Relaxed structures: Pm-3m CoAl(100) on Pnma TiSi(210)

13 cells of CoAl(100) on 2 of TiSi(210), with [02-3] along [1-20]; the film is strained by −1.8% and −4.1% in the plane and +2.5% along its normal. The learned potential PET-MAD placed the film on the substrate, for up to three pairs of terminations. DFT then relaxed up to 6 Å on each side of the interface, with the rest of the substrate held and the rest of the film rigid, and the same atoms of each slab alone.

The interface (65 Al, 65 Co, 40 Si and 40 Ti atoms), relaxed in r2SCAN+rVV10:
210
Lattice="0 9.7399 0 -9.9762 0 0 0 0 38.4" pbc="T T F"
Si -9.239 1.668 6.667
Si -4.251 1.668 6.667
Si -8.221 6.538 6.666
Si -3.233 6.538 6.666
Ti -8.096 4.033 7.106
Ti -3.108 4.033 7.106
Ti -9.363 8.901 7.104
Ti -4.375 8.901 7.104
Si -5.653 3.433 7.38
Si -0.665 3.433 7.38
Si -6.817 8.303 7.378
Si -1.829 8.303 7.378
Ti -6.835 1.139 7.523
Ti -1.847 1.139 7.523
Ti -5.636 6.01 7.525
Ti -0.648 6.01 7.525
Si -9.316 4.338 9.25
Si -4.328 4.338 9.25
Si -8.144 9.208 9.248
Si -3.156 9.208 9.248
Ti -9.322 1.777 9.335
Ti -4.334 1.777 9.335
Ti -8.137 6.647 9.335
Ti -3.149 6.647 9.335
Ti -6.868 3.752 9.846
Ti -1.88 3.752 9.846
Ti -5.604 8.623 9.846
Ti -0.616 8.623 9.846
Si -6.733 1.203 10.026
Si -1.745 1.203 10.026
Si -5.738 6.073 10.026
Si -0.75 6.073 10.026
Si -8.204 2.121 11.641
Si -3.216 2.121 11.641
Si -9.254 6.991 11.641
Si -4.266 6.991 11.641
Ti -9.337 4.425 11.787
Ti -4.349 4.425 11.787
Ti -8.121 9.295 11.787
Ti -3.133 9.295 11.787
Ti -5.627 1.549 12.279
Ti -0.639 1.549 12.279
Ti -6.843 6.419 12.279
Ti -1.855 6.419 12.279
Si -6.747 3.848 12.434
Si -1.783 3.848 12.422
Si -5.712 8.725 12.427
Si -0.718 8.728 12.434
Si -8.213 4.789 14.038
Si -4.261 9.689 14.035
Si -3.225 4.791 14.066
Si -9.242 9.658 14.087
Ti -8.094 2.234 14.222
Ti -9.352 7.115 14.195
Ti -4.344 7.118 14.191
Ti -3.125 2.253 14.275
Ti -0.634 4.212 14.704
Si -6.793 6.53 14.748
Si -0.678 1.641 14.832
Ti -5.63 4.231 14.791
Si -1.762 6.52 14.825
Ti -6.824 9.118 14.759
Ti -1.865 9.086 14.758
Si -5.653 1.695 14.894
Si -8.177 7.462 16.448
Ti -4.463 -0.001 16.538
Si -9.245 2.637 16.516
Si -3.186 7.412 16.483
Ti -3.125 4.864 16.622
Ti -8.126 4.967 16.571
Ti -9.32 0.044 16.732
Ti -5.527 6.795 16.834
Si -4.255 2.545 16.864
Ti -6.947 1.962 17.075
Ti -1.722 1.962 17.092
Ti -0.607 7.091 17.085
Si -0.671 4.392 17.215
Si -6.737 8.962 17.352
Si -2.191 9.228 17.382
Si -5.818 4.372 17.506
Co -3.278 1.154 18.747
Co -9.375 1.917 18.695
Co -2.511 7.147 18.692
Co -8.591 7.902 18.682
Co -4.811 8.628 18.703
Co -7.837 4.074 18.753
Co -4.052 4.879 18.818
Co -6.401 6.315 18.803
Co -5.494 2.589 18.86
Co -1.791 3.455 18.884
Co -0.156 5.64 18.889
Co -0.786 9.436 18.871
Co -7.104 0.496 18.956
Al -1.325 1.544 20.224
Al -8.246 6.004 20.248
Al -4.433 6.765 20.205
Al -0.553 7.53 20.224
Al -6.702 8.253 20.24
Al -2.848 9.011 20.205
Al -8.97 0.041 20.278
Al -5.15 0.731 20.285
Al -7.489 2.305 20.301
Al -3.633 3.025 20.305
Al -9.778 3.746 20.255
Al -5.947 4.504 20.287
Al -2.126 5.314 20.267
Co -7.081 0.396 21.739
Co -3.242 1.133 21.713
Co -9.397 1.904 21.735
Co -5.546 2.64 21.732
Co -1.718 3.402 21.728
Co -7.86 4.148 21.738
Co -4.029 4.91 21.738
Co -0.183 5.649 21.713
Co -6.328 6.391 21.725
Co -2.493 7.158 21.701
Co -8.616 7.889 21.715
Co -4.774 8.624 21.711
Co -0.941 9.396 21.707
Al -9.006 0.022 23.161
Al -5.163 0.766 23.164
Al -1.333 1.522 23.161
Al -7.472 2.271 23.169
Al -3.631 3.021 23.164
Al -9.777 3.775 23.166
Al -5.938 4.521 23.169
Al -2.101 5.277 23.158
Al -8.241 6.023 23.164
Al -4.403 6.769 23.164
Al -0.566 7.52 23.151
Al -6.701 8.263 23.162
Al -2.861 9.014 23.159
Co -7.087 0.4 24.612
Co -3.25 1.149 24.612
Co -9.389 1.898 24.612
Co -5.552 2.648 24.612
Co -1.715 3.397 24.612
Co -7.854 4.146 24.612
Co -4.017 4.895 24.612
Co -0.18 5.644 24.612
Co -6.32 6.394 24.612
Co -2.483 7.143 24.612
Co -8.622 7.892 24.612
Co -4.785 8.641 24.612
Co -0.948 9.391 24.612
Al -9.005 0.025 26.056
Al -5.168 0.774 26.056
Al -1.331 1.524 26.056
Al -7.471 2.273 26.056
Al -3.634 3.022 26.056
Al -9.773 3.771 26.056
Al -5.936 4.521 26.056
Al -2.099 5.27 26.056
Al -8.238 6.019 26.056
Al -4.401 6.768 26.056
Al -0.564 7.518 26.056
Al -6.703 8.267 26.056
Al -2.866 9.016 26.056
Co -7.086 0.401 27.487
Co -3.249 1.15 27.487
Co -9.388 1.899 27.487
Co -5.551 2.649 27.487
Co -1.714 3.398 27.487
Co -7.853 4.147 27.487
Co -4.016 4.896 27.487
Co -0.179 5.646 27.487
Co -6.318 6.395 27.487
Co -2.481 7.144 27.487
Co -8.621 7.893 27.487
Co -4.784 8.642 27.487
Co -0.947 9.392 27.487
Al -9.005 0.025 28.924
Al -5.168 0.775 28.924
Al -1.332 1.524 28.924
Al -7.471 2.273 28.924
Al -3.634 3.022 28.924
Al -9.773 3.771 28.924
Al -5.936 4.521 28.924
Al -2.099 5.27 28.924
Al -8.238 6.019 28.924
Al -4.401 6.768 28.924
Al -0.564 7.518 28.924
Al -6.703 8.267 28.924
Al -2.866 9.016 28.924
Co -7.087 0.401 30.408
Co -3.25 1.15 30.408
Co -9.389 1.9 30.408
Co -5.552 2.649 30.408
Co -1.715 3.398 30.408
Co -7.854 4.147 30.408
Co -4.017 4.896 30.408
Co -0.18 5.646 30.408
Co -6.319 6.395 30.408
Co -2.482 7.144 30.408
Co -8.621 7.893 30.408
Co -4.784 8.643 30.408
Co -0.947 9.392 30.408
Al -9.005 0.028 31.793
Al -5.168 0.777 31.793
Al -1.331 1.526 31.793
Al -7.47 2.276 31.793
Al -3.633 3.025 31.793
Al -9.773 3.774 31.793
Al -5.936 4.523 31.793
Al -2.099 5.273 31.793
Al -8.238 6.022 31.793
Al -4.401 6.771 31.793
Al -0.564 7.52 31.793
Al -6.703 8.27 31.793
Al -2.866 9.019 31.793

The strained slab of Pm-3m CoAl(100) alone (65 Al and 65 Co atoms), relaxed in r2SCAN+rVV10:
130
Lattice="0 9.7399 0 -9.9762 0 0 0 0 25.92" pbc="T T F"
Co -7.091 0.375 6.491
Co -3.254 1.127 6.491
Co -9.396 1.872 6.491
Co -5.556 2.624 6.491
Co -1.72 3.368 6.491
Co -7.858 4.122 6.491
Co -4.025 4.871 6.491
Co -0.183 5.622 6.491
Co -6.323 6.368 6.492
Co -2.488 7.118 6.491
Co -8.628 7.867 6.491
Co -4.79 8.616 6.491
Co -0.951 9.367 6.491
Al -9.009 0 7.828
Al -5.173 0.75 7.826
Al -1.336 1.498 7.829
Al -7.476 2.248 7.826
Al -3.638 2.998 7.827
Al -9.777 3.747 7.826
Al -5.941 4.496 7.829
Al -2.103 5.245 7.824
Al -8.242 5.995 7.827
Al -4.405 6.744 7.828
Al -0.57 7.493 7.827
Al -6.708 8.242 7.827
Al -2.871 8.992 7.825
Co -7.091 0.375 9.316
Co -3.255 1.124 9.316
Co -9.394 1.874 9.316
Co -5.557 2.623 9.316
Co -1.72 3.372 9.316
Co -7.859 4.121 9.316
Co -4.022 4.871 9.316
Co -0.185 5.62 9.316
Co -6.324 6.369 9.317
Co -2.487 7.118 9.316
Co -8.627 7.867 9.316
Co -4.79 8.617 9.316
Co -0.953 9.366 9.316
Al -9.01 0.001 10.739
Al -5.173 0.75 10.739
Al -1.336 1.499 10.739
Al -7.475 2.248 10.739
Al -3.638 2.998 10.739
Al -9.778 3.747 10.739
Al -5.941 4.496 10.739
Al -2.103 5.245 10.739
Al -8.243 5.994 10.739
Al -4.406 6.744 10.739
Al -0.569 7.493 10.739
Al -6.708 8.242 10.739
Al -2.871 8.991 10.739
Co -7.092 0.375 12.187
Co -3.255 1.124 12.187
Co -9.394 1.874 12.187
Co -5.557 2.623 12.187
Co -1.72 3.372 12.187
Co -7.859 4.121 12.187
Co -4.022 4.87 12.187
Co -0.185 5.62 12.187
Co -6.324 6.369 12.187
Co -2.487 7.118 12.187
Co -8.627 7.867 12.187
Co -4.79 8.617 12.187
Co -0.953 9.366 12.187
Al -9.01 0.001 13.631
Al -5.173 0.75 13.631
Al -1.336 1.499 13.631
Al -7.475 2.248 13.631
Al -3.638 2.998 13.631
Al -9.778 3.747 13.631
Al -5.941 4.496 13.631
Al -2.104 5.245 13.631
Al -8.243 5.994 13.631
Al -4.406 6.744 13.631
Al -0.569 7.493 13.631
Al -6.708 8.242 13.631
Al -2.871 8.991 13.631
Co -7.09 0.376 15.062
Co -3.253 1.125 15.062
Co -9.393 1.875 15.062
Co -5.556 2.624 15.062
Co -1.719 3.373 15.062
Co -7.858 4.122 15.062
Co -4.021 4.872 15.062
Co -0.184 5.621 15.062
Co -6.323 6.37 15.062
Co -2.486 7.119 15.062
Co -8.625 7.868 15.062
Co -4.788 8.618 15.062
Co -0.951 9.367 15.062
Al -9.01 0.001 16.499
Al -5.173 0.75 16.499
Al -1.336 1.499 16.499
Al -7.475 2.248 16.499
Al -3.638 2.998 16.499
Al -9.778 3.747 16.499
Al -5.941 4.496 16.499
Al -2.104 5.245 16.499
Al -8.243 5.995 16.499
Al -4.406 6.744 16.499
Al -0.569 7.493 16.499
Al -6.708 8.242 16.499
Al -2.871 8.991 16.499
Co -7.091 0.376 17.984
Co -3.254 1.126 17.984
Co -9.393 1.875 17.984
Co -5.556 2.624 17.984
Co -1.72 3.373 17.984
Co -7.859 4.122 17.984
Co -4.022 4.872 17.984
Co -0.185 5.621 17.984
Co -6.324 6.37 17.984
Co -2.487 7.119 17.984
Co -8.626 7.869 17.984
Co -4.789 8.618 17.984
Co -0.952 9.367 17.984
Al -9.01 0.003 19.369
Al -5.173 0.753 19.369
Al -1.336 1.502 19.369
Al -7.475 2.251 19.369
Al -3.638 3 19.369
Al -9.777 3.749 19.369
Al -5.94 4.499 19.369
Al -2.103 5.248 19.369
Al -8.242 5.997 19.369
Al -4.405 6.746 19.369
Al -0.569 7.496 19.369
Al -6.708 8.245 19.369
Al -2.871 8.994 19.369
